Relaxed structures: La2MoN2O2

Hydrostatic pressure was applied to La2MoN2O2. The atoms and the lattice relaxed at each pressure.

La2MoN2O2 (P-6m2), at 5 GPa, spin-polarized, relaxed in PBEsol (VASP):
{"group": "P-6m2", "cell": {"a": 3.449, "c": 9.781}, "sites": [["La", "2h", "1/3", "2/3", 0.1643], ["Mo", "1b", 0, 0, 0.5], ["N", "1a", 0, 0, 0], ["N", "1f", "2/3", "1/3", 0.5], ["O", "2g", 0, 0, 0.2905]]}

La2MoN2O2 (P-6m2), at 10 GPa, spin-polarized, relaxed in PBEsol (VASP):
{"group": "P-6m2", "cell": {"a": 3.418, "c": 9.701}, "sites": [["La", "2h", "1/3", "2/3", 0.164], ["Mo", "1b", 0, 0, 0.5], ["N", "1a", 0, 0, 0], ["N", "1f", "2/3", "1/3", 0.5], ["O", "2g", 0, 0, 0.2904]]}

La2MoN2O2 (P-6m2), at 20 GPa, spin-polarized, relaxed in PBEsol (VASP):
{"group": "P-6m2", "cell": {"a": 3.366, "c": 9.557}, "sites": [["La", "2h", "1/3", "2/3", 0.1635], ["Mo", "1b", 0, 0, 0.5], ["N", "1a", 0, 0, 0], ["N", "1f", "2/3", "1/3", 0.5], ["O", "2g", 0, 0, 0.2903]]}
